Relaxed surfaces of Pb2La2O7 (Fd-3m)

Miller indices refer to the conventional cell with roughly a = 11.0 Å. A slab's termination, or an adsorbate's site, needn't be the most stable one. Unless it was free, the lattice is the bulk crystal's, which may come from another functional.

A (110) slab (12 La, 42 O and 12 Pb atoms), relaxed in r2SCAN:
66
Lattice="7.786 0 0 0 11.0111 0 0 0 27.8809" pbc="T T F"
O 0.143 1.452 7.94
O 3.75 1.452 7.94
Pb 1.947 2.581 8.22
La 5.84 2.798 8.193
O 0.336 4.104 8.437
O 3.557 4.104 8.437
O 5.84 4.637 9.865
O 5.84 1.549 10.044
La 3.894 0.002 10.059
La 7.785 0.002 10.059
Pb 0.09 5.368 10.111
Pb 3.803 5.368 10.111
O 1.947 6.4 10.115
O 5.84 9.533 10.053
O 1.947 1.776 10.167
O 1.947 9.808 10.173
O 4.215 6.866 11.581
O 7.464 6.866 11.581
O 0.25 4.081 11.791
O 3.643 4.081 11.791
La 1.947 8.29 11.893
Pb 5.84 8.318 11.861
Pb 1.947 2.689 12.076
La 5.84 2.701 12.068
O 0.254 1.338 12.303
O 3.639 1.338 12.303
O 4.132 9.562 12.296
O 7.547 9.562 12.296
O 5.84 0.927 13.94
O 1.947 3.73 13.94
O 5.84 4.163 13.94
La 3.92 5.586 13.94
La 7.759 5.586 13.94
O 1.947 6.876 13.94
O 5.84 7.317 13.94
O 1.947 10.028 13.94
Pb 0.003 10.937 13.94
Pb 3.89 10.937 13.94
O 0.254 1.338 15.578
O 3.639 1.338 15.578
O 4.132 9.562 15.585
O 7.547 9.562 15.585
Pb 1.947 2.689 15.805
La 5.84 2.701 15.813
La 1.947 8.29 15.988
Pb 5.84 8.318 16.02
O 0.25 4.081 16.09
O 3.643 4.081 16.09
O 4.215 6.866 16.3
O 7.464 6.866 16.3
O 1.947 1.776 17.714
O 1.947 9.808 17.708
La 3.894 0.002 17.822
La 7.785 0.002 17.822
O 5.84 1.549 17.837
Pb 0.09 5.368 17.77
Pb 3.803 5.368 17.77
O 1.947 6.4 17.766
O 5.84 9.533 17.828
O 5.84 4.637 18.016
O 0.336 4.104 19.444
O 3.557 4.104 19.444
Pb 1.947 2.581 19.661
La 5.84 2.798 19.688
O 0.143 1.452 19.941
O 3.75 1.452 19.941

A (111) slab (16 La, 56 O and 16 Pb atoms), relaxed in r2SCAN with the first 38 atoms held:
88
Lattice="7.786 0 0 0 13.4858 0 0 0 28.3545" pbc="T T F"
Pb 0 0 12.023
Pb 3.893 0 12.023
Pb 1.947 3.371 12.023
La 5.84 3.371 12.023
Pb 0 6.743 12.023
Pb 3.893 6.743 12.023
La 1.947 10.114 12.023
Pb 5.84 10.114 12.023
O 0.281 2.085 12.588
O 3.612 2.085 12.588
O 5.84 5.944 12.588
O 4.174 8.828 12.588
O 7.505 8.828 12.588
O 1.947 12.686 12.588
O 1.947 3.696 14.177
O 0.281 6.581 14.177
O 3.612 6.581 14.177
O 5.84 10.439 14.177
O 4.174 13.324 14.177
O 7.505 13.324 14.177
O 5.84 3.371 14.407
O 1.947 10.114 14.407
La 0 2.248 15.201
La 3.893 2.248 15.201
Pb 1.947 5.619 15.201
La 5.84 5.619 15.201
La 0 8.991 15.201
La 3.893 8.991 15.201
La 1.947 12.362 15.201
Pb 5.84 12.362 15.201
O 1.947 1.124 15.996
O 5.84 7.867 15.996
O 5.84 0.799 16.225
O 0.281 4.657 16.225
O 3.612 4.657 16.225
O 1.947 7.542 16.225
O 4.174 11.4 16.225
O 7.505 11.4 16.225
O 0.099 2.153 7.883
O 3.794 2.153 7.883
O 5.84 5.417 7.919
O 5.84 12.317 8.135
O 1.947 5.601 8.181
Pb 5.84 7.538 8.435
Pb 1.947 1.305 8.69
La 5.84 1.146 8.758
La 3.909 4.409 8.825
La 7.77 4.409 8.825
La 1.947 7.623 9.089
La 4.04 11.312 9.101
La 7.639 11.312 9.101
O 1.947 10.095 9.384
O 0.411 0.022 9.795
O 3.482 0.022 9.795
O 5.84 3.264 9.759
O 4.143 7.041 9.796
O 7.536 7.041 9.796
O 5.84 9.97 9.831
O 1.947 3.019 9.922
O 5.84 0.663 11.328
O 0.297 4.697 11.413
O 3.596 4.697 11.413
O 1.947 7.576 11.482
O 4.128 11.372 11.502
O 7.551 11.372 11.502
O 5.84 5.416 17.711
O 0.118 9.076 17.657
O 3.775 9.076 17.657
O 1.947 12.235 17.687
O 4.183 2.37 17.871
O 7.496 2.37 17.871
Pb 5.84 1.004 18.339
La 1.947 1.132 18.385
Pb 3.897 4.568 18.395
Pb 7.782 4.568 18.395
La 5.84 7.881 18.364
Pb 1.947 8.019 18.381
Pb 0.102 11.156 18.382
Pb 3.791 11.156 18.382
O 1.947 3.687 18.806
O 0.307 6.661 18.9
O 3.586 6.661 18.9
O 5.84 10.442 18.887
O 4.138 13.281 18.899
O 7.541 13.281 18.899
O 1.947 10.109 19.369
O 5.174 3.958 20.254
O 6.505 3.958 20.254

A (331) slab (20 La, 70 O and 20 Pb atoms), relaxed in r2SCAN with the first 42 atoms held:
110
Lattice="7.786 0 0 3.893 16.9692 0 0 0 28.0037" pbc="T T F"
O 1.947 7.205 11.791
Pb 3.893 6.252 12.016
Pb 7.786 6.252 12.016
La 5.84 14.736 12.016
Pb 9.733 14.736 12.016
O 5.84 5.299 12.241
O 3.612 13.461 12.605
O 8.067 13.461 12.605
O 1.947 2.62 12.872
O 5.84 2.233 12.963
O 4.174 10.782 13.237
O 7.505 10.782 13.237
La 3.893 0.893 13.279
La 7.786 0.893 13.279
O 4.174 7.974 13.321
O 7.505 7.974 13.321
Pb 5.84 9.378 13.279
La 9.733 9.378 13.279
O 5.84 16.523 13.595
O 9.733 16.136 13.686
O 3.612 5.294 13.953
O 8.067 5.294 13.953
O 5.84 13.457 14.318
Pb 1.947 4.019 14.542
La 5.84 4.019 14.542
Pb 3.893 12.504 14.542
Pb 7.786 12.504 14.542
O 9.733 11.551 14.767
O 3.612 2.744 15.131
O 8.067 2.744 15.131
O 5.84 8.871 15.398
O 1.947 8.485 15.49
O 4.174 0.064 15.763
O 7.505 0.064 15.763
La 3.893 7.145 15.805
La 7.786 7.145 15.805
O 3.612 14.225 15.848
O 8.067 14.225 15.848
La 5.84 15.63 15.805
Pb 9.733 15.63 15.805
O 5.84 5.805 16.121
O 1.947 5.419 16.212
O 5.84 6.982 7.874
O 1.947 6.705 8.067
O 3.749 12.673 8.229
O 7.93 12.673 8.229
La 5.84 13.933 8.243
O 3.565 15.318 8.203
O 8.114 15.318 8.203
Pb 9.733 13.798 8.319
La 3.889 5.449 8.409
La 7.79 5.449 8.409
O 1.947 3.81 8.611
O 5.84 4.184 8.656
O 4.045 9.742 9.047
O 7.634 9.742 9.047
O 5.84 0.924 9.329
Pb 5.84 8.542 9.339
La 9.733 8.507 9.469
O 5.84 16.102 9.527
Pb 7.864 16.914 9.544
Pb 11.601 16.914 9.544
O 4.2 7.206 10.113
O 7.479 7.206 10.113
O 5.84 13.065 10.336
O 9.733 13.326 10.385
Pb 1.947 3.142 10.627
La 3.901 11.565 10.643
La 7.778 11.565 10.643
O 3.584 1.681 10.709
O 8.095 1.681 10.709
La 5.84 3.136 10.654
O 3.639 4.503 10.767
O 8.04 4.503 10.767
O 5.84 9.881 11.143
O 9.733 10.323 11.114
O 8.038 15.994 11.455
O 11.427 15.994 11.455
O 4.148 11.49 16.433
O 7.531 11.49 16.433
O 5.84 2.819 16.896
La 9.733 10.419 16.992
Pb 3.92 1.75 17.11
Pb 7.759 1.75 17.11
Pb 5.84 10.352 17.136
O 1.947 0.854 17.365
O 4.116 9.011 17.735
O 7.563 9.011 17.735
O 9.733 14.995 17.842
O 5.84 14.833 17.997
Pb 1.947 4.821 18.206
O 3.623 3.56 18.329
O 8.056 3.56 18.329
La 5.84 4.796 18.294
La 3.887 13.377 18.339
La 7.792 13.377 18.339
O 3.622 6.217 18.353
O 8.057 6.217 18.353
O 9.733 12.11 18.495
O 5.84 11.844 18.674
O 4.251 0.669 18.926
O 7.428 0.669 18.926
Pb 9.733 16.261 19.525
La 5.84 16.502 19.49
Pb 3.907 7.957 19.573
Pb 7.772 7.957 19.573
O 5.84 7.072 19.953
O 3.761 15.199 20.062
O 7.918 15.199 20.062
O 1.947 8.345 20.257

A (331) slab (20 La, 70 O and 20 Pb atoms), relaxed in r2SCAN with the first 42 atoms held:
110
Lattice="7.786 0 0 3.893 16.9692 0 0 0 28.0037" pbc="T T F"
O 1.947 7.205 11.791
Pb 3.893 6.252 12.016
Pb 7.786 6.252 12.016
La 5.84 14.736 12.016
Pb 9.733 14.736 12.016
O 5.84 5.299 12.241
O 3.612 13.461 12.605
O 8.067 13.461 12.605
O 1.947 2.62 12.872
O 5.84 2.233 12.963
O 4.174 10.782 13.237
O 7.505 10.782 13.237
La 3.893 0.893 13.279
La 7.786 0.893 13.279
O 4.174 7.974 13.321
O 7.505 7.974 13.321
Pb 5.84 9.378 13.279
La 9.733 9.378 13.279
O 5.84 16.523 13.595
O 9.733 16.136 13.686
O 3.612 5.294 13.953
O 8.067 5.294 13.953
O 5.84 13.457 14.318
Pb 1.947 4.019 14.542
La 5.84 4.019 14.542
Pb 3.893 12.504 14.542
Pb 7.786 12.504 14.542
O 9.733 11.551 14.767
O 3.612 2.744 15.131
O 8.067 2.744 15.131
O 5.84 8.871 15.398
O 1.947 8.485 15.49
O 4.174 0.064 15.763
O 7.505 0.064 15.763
La 3.893 7.145 15.805
La 7.786 7.145 15.805
O 3.612 14.225 15.848
O 8.067 14.225 15.848
La 5.84 15.63 15.805
Pb 9.733 15.63 15.805
O 5.84 5.805 16.121
O 1.947 5.419 16.212
O 5.84 6.985 7.877
O 1.947 6.704 8.07
O 3.749 12.684 8.229
O 7.93 12.684 8.229
La 5.84 13.94 8.243
O 3.563 15.33 8.195
O 8.116 15.33 8.195
Pb 9.733 13.805 8.317
La 3.893 5.456 8.41
La 7.786 5.456 8.41
O 1.947 3.813 8.613
O 5.84 4.185 8.654
O 4.046 9.743 9.047
O 7.633 9.743 9.047
O 5.84 0.928 9.336
Pb 5.84 8.549 9.339
La 9.733 8.509 9.471
O 5.84 16.095 9.54
Pb 7.864 16.914 9.546
Pb 11.601 16.914 9.546
O 4.204 7.204 10.117
O 7.475 7.204 10.117
O 5.84 13.065 10.336
O 9.733 13.33 10.383
Pb 1.947 3.142 10.631
La 3.901 11.566 10.635
La 7.778 11.566 10.635
O 3.582 1.68 10.711
O 8.097 1.68 10.711
La 5.84 3.134 10.653
O 3.639 4.5 10.769
O 8.04 4.5 10.769
O 5.84 9.886 11.146
O 9.733 10.323 11.114
O 8.04 15.996 11.458
O 11.425 15.996 11.458
O 4.15 11.491 16.433
O 7.529 11.491 16.433
O 5.84 2.823 16.9
La 9.733 10.421 16.986
Pb 3.918 1.749 17.109
Pb 7.761 1.749 17.109
Pb 5.84 10.351 17.137
O 1.947 0.851 17.365
O 4.104 9.015 17.741
O 7.575 9.015 17.741
O 9.733 14.994 17.843
O 5.84 14.831 17.998
Pb 1.947 4.823 18.206
O 3.621 3.558 18.327
O 8.058 3.558 18.327
La 5.84 4.787 18.287
La 3.887 13.377 18.339
La 7.792 13.377 18.339
O 3.633 6.214 18.354
O 8.046 6.214 18.354
O 9.733 12.109 18.496
O 5.84 11.841 18.674
O 4.251 0.671 18.925
O 7.428 0.671 18.925
Pb 9.733 16.263 19.524
La 5.84 16.501 19.49
Pb 3.899 7.957 19.575
Pb 7.78 7.957 19.575
O 5.84 7.169 20.029
O 3.76 15.2 20.061
O 7.919 15.2 20.061
O 1.947 8.3 20.296

A (211) slab (20 La, 70 O and 20 Pb atoms), relaxed in r2SCAN:
110
Lattice="7.786 0 0 0 19.0717 0 0 0 26.8781" pbc="T T F"
O 3.698 16.081 7.647
Pb 7.653 18.783 7.647
O 0.311 16.628 7.837
O 6.5 7.757 8.036
La 7.773 9.675 8.044
O 2.37 12.635 8.207
O 1.192 11.866 8.32
O 5.854 4.016 8.75
La 5.741 15.825 8.723
O 5.898 18.151 8.71
Pb 2.018 15.782 8.759
O 1.598 8.627 8.942
Pb 5.946 6.044 9.001
O 1.97 4.094 9.152
O 5.828 13.125 9.249
La 1.962 6.334 9.333
O 0.332 0.705 9.695
O 3.669 0.817 9.924
O 0.403 14.779 9.853
Pb 3.812 12.639 10.021
O 3.554 14.768 10.026
La 3.878 3.088 10.104
O 7.333 10.446 10.139
Pb 7.766 12.708 10.09
La 0.07 3.138 10.158
O 4.2 6.148 10.162
O 7.598 5.854 10.286
O 4.194 10.503 10.32
O 1.977 16.942 10.64
La 5.772 18.998 10.839
Pb 1.984 0.001 10.967
O 1.864 11.99 11.022
O 5.824 16.552 11.031
O 5.888 2.358 11.222
La 1.988 9.574 11.216
Pb 5.785 9.603 11.399
O 1.897 2.123 11.603
O 1.963 6.887 11.671
O 7.466 8.482 12.12
O 4.138 13.163 12.136
O 7.457 13.236 12.147
La 0.024 15.892 12.111
O 4.139 8.499 12.177
La 3.873 15.847 12.161
O 0.309 18.448 12.326
O 3.624 4.224 12.412
O 3.603 18.429 12.362
O 0.287 4.23 12.485
Pb 0.008 6.374 12.513
Pb 3.91 6.376 12.491
O 5.841 5.769 13.104
O 5.854 10.533 13.27
Pb 1.962 3.179 13.439
La 5.86 3.179 13.439
La 1.923 12.714 13.439
Pb 5.787 12.714 13.439
O 1.914 15.145 13.387
O 1.914 10.284 13.491
O 5.854 14.896 13.609
O 5.841 0.588 13.774
O 0.287 2.127 14.393
Pb 0.008 19.055 14.365
Pb 3.91 19.053 14.387
O 3.624 2.133 14.466
O 3.603 7 14.516
O 0.309 6.981 14.552
La 3.873 9.582 14.718
O 7.457 12.193 14.731
O 4.138 12.266 14.742
O 4.139 16.93 14.701
La 0.024 9.537 14.767
O 7.466 16.947 14.758
O 1.963 18.542 15.207
O 1.897 4.235 15.275
Pb 5.785 15.826 15.479
O 5.888 3.999 15.657
La 1.988 15.855 15.662
O 5.824 8.877 15.847
Pb 1.984 6.356 15.911
O 1.864 13.439 15.856
La 5.772 6.431 16.039
O 1.977 8.487 16.238
O 7.598 0.503 16.592
O 4.194 14.926 16.558
O 4.2 0.21 16.716
La 0.07 3.219 16.72
O 7.333 14.983 16.739
La 3.878 3.269 16.774
Pb 7.766 12.721 16.788
O 3.554 10.661 16.852
Pb 3.812 12.79 16.857
O 3.669 5.54 16.954
O 0.403 10.65 17.025
O 0.332 5.652 17.183
La 1.962 0.023 17.546
O 5.828 12.304 17.629
O 1.97 2.263 17.727
Pb 5.946 0.313 17.877
O 1.598 16.802 17.936
O 5.854 2.341 18.128
Pb 2.018 9.647 18.12
O 5.898 7.278 18.168
La 5.741 9.604 18.155
O 1.192 13.563 18.558
O 2.37 12.794 18.671
La 7.773 15.754 18.834
O 6.5 17.672 18.842
O 0.311 8.801 19.041
Pb 7.653 6.646 19.232
O 3.698 9.348 19.231

A (111) slab (32 La, 112 O and 32 Pb atoms), relaxed in r2SCAN with the first 76 atoms held:
176
Lattice="15.572 0 0 -7.786 13.4858 0 0 0 28.3545" pbc="T T F"
O -1.947 3.696 12.129
O 5.84 3.696 12.129
O -3.612 6.581 12.129
O -0.281 6.581 12.129
O 4.174 6.581 12.129
O 7.505 6.581 12.129
O -5.84 10.439 12.129
O 1.947 10.439 12.129
O -7.505 13.324 12.129
O -4.174 13.324 12.129
O 0.281 13.324 12.129
O 3.612 13.324 12.129
O 1.947 3.371 12.359
O 9.733 3.371 12.359
O -1.947 10.114 12.359
O 5.84 10.114 12.359
La 0 2.248 13.153
La 3.893 2.248 13.153
La 7.786 2.248 13.153
La 11.679 2.248 13.153
Pb -1.947 5.619 13.153
La 1.947 5.619 13.153
Pb 5.84 5.619 13.153
La 9.733 5.619 13.153
La -3.893 8.991 13.153
La 0 8.991 13.153
La 3.893 8.991 13.153
La 7.786 8.991 13.153
Pb -5.84 12.362 13.153
La -1.947 12.362 13.153
Pb 1.947 12.362 13.153
La 5.84 12.362 13.153
O 5.84 1.124 13.948
O 13.626 1.124 13.948
O 1.947 7.867 13.948
O 9.733 7.867 13.948
O 1.947 0.799 14.177
O 9.733 0.799 14.177
O -0.281 4.657 14.177
O 4.174 4.657 14.177
O 7.505 4.657 14.177
O 11.96 4.657 14.177
O -1.947 7.542 14.177
O 5.84 7.542 14.177
O -4.174 11.4 14.177
O 0.281 11.4 14.177
O 3.612 11.4 14.177
O 8.067 11.4 14.177
O 0.281 2.41 15.767
O 3.612 2.41 15.767
O 8.067 2.41 15.767
O 11.398 2.41 15.767
O 1.947 5.295 15.767
O 9.733 5.295 15.767
O -3.612 9.153 15.767
O -0.281 9.153 15.767
O 4.174 9.153 15.767
O 7.505 9.153 15.767
O -1.947 12.038 15.767
O 5.84 12.038 15.767
Pb 1.947 1.124 16.332
La 5.84 1.124 16.332
Pb 9.733 1.124 16.332
La 13.626 1.124 16.332
Pb 0 4.495 16.332
Pb 3.893 4.495 16.332
Pb 7.786 4.495 16.332
Pb 11.679 4.495 16.332
Pb -1.947 7.867 16.332
La 1.947 7.867 16.332
Pb 5.84 7.867 16.332
La 9.733 7.867 16.332
Pb -3.893 11.238 16.332
Pb 0 11.238 16.332
Pb 3.893 11.238 16.332
Pb 7.786 11.238 16.332
O 5.84 1.068 8.982
O 1.898 7.895 8.982
O 9.781 7.895 8.982
O 4.167 4.653 9.448
O 7.512 4.653 9.448
O -1.947 7.524 9.445
O 5.84 7.551 9.448
O -4.19 11.41 9.445
O 0.297 11.41 9.445
O 2.006 0.805 9.457
O 9.673 0.805 9.457
O -0.246 4.706 9.457
O 11.925 4.706 9.457
O 3.587 11.346 9.457
O 8.092 11.346 9.457
Pb 4.031 0.034 9.978
Pb 7.648 0.034 9.978
Pb 5.84 3.285 9.987
La 1.991 3.397 9.978
La 9.688 3.397 9.978
Pb -1.947 3.531 10.011
Pb 0.099 6.846 9.978
Pb 3.818 6.786 9.987
Pb 7.861 6.786 9.987
Pb 11.58 6.846 9.978
Pb 1.907 9.977 9.978
Pb 9.772 9.977 9.978
La -1.947 10.114 10.005
La 5.84 10.063 9.978
Pb -7.648 13.406 10.011
Pb 3.755 13.406 10.011
O -0.311 2.068 10.307
O 11.99 2.068 10.307
O 5.84 12.721 10.307
O 4.016 2.184 10.64
O 7.663 2.184 10.64
O 1.953 5.757 10.64
O 9.726 5.757 10.64
O 3.777 8.915 10.64
O 7.902 8.915 10.64
O -3.985 8.938 10.687
O 0.092 8.938 10.687
O -1.947 12.468 10.687
O -1.947 3.655 16.843
O -7.541 13.344 16.843
O 3.648 13.344 16.843
O 5.84 3.68 16.86
O -3.587 6.515 16.947
O -0.306 6.515 16.947
O 4.16 6.589 16.86
O 7.519 6.589 16.86
O -5.884 10.493 16.947
O 1.991 10.493 16.947
O -4.243 13.335 16.947
O 0.35 13.335 16.947
O 3.678 4.371 18.434
O 8.001 4.371 18.434
O 5.84 8.115 18.434
O -1.947 8.219 18.44
O -3.588 11.062 18.44
O -0.305 11.062 18.44
O 1.742 1.543 18.542
O 9.937 1.543 18.542
O 0.261 4.108 18.542
O 11.418 4.108 18.542
O 4.359 11.206 18.542
O 7.32 11.206 18.542
O 5.84 1.116 18.638
O 1.939 7.871 18.638
O 9.74 7.871 18.638
O 13.626 1.124 18.936
La -1.947 3.569 19.26
La -7.615 13.387 19.26
La 3.722 13.387 19.26
La 5.84 3.389 19.492
La 3.908 6.734 19.492
La 7.771 6.734 19.492
La -3.877 6.826 19.54
La -0.016 6.826 19.54
La -5.759 10.087 19.54
La 1.866 10.087 19.54
La -3.829 13.43 19.54
La -0.064 13.43 19.54
Pb 2.159 3.494 19.581
Pb 9.52 3.494 19.581
Pb 5.84 9.869 19.581
Pb -1.947 10.114 19.664
O -1.947 5.604 20.132
O 5.84 5.619 20.114
O -5.852 12.369 20.132
O 1.959 12.369 20.132
O 3.723 2.33 20.412
O 7.956 2.33 20.412
O 1.933 5.431 20.412
O 9.746 5.431 20.412
O -3.75 9.073 20.41
O -0.143 9.073 20.41
O 4.05 9.096 20.412
O 7.629 9.096 20.412
O -1.947 12.197 20.41
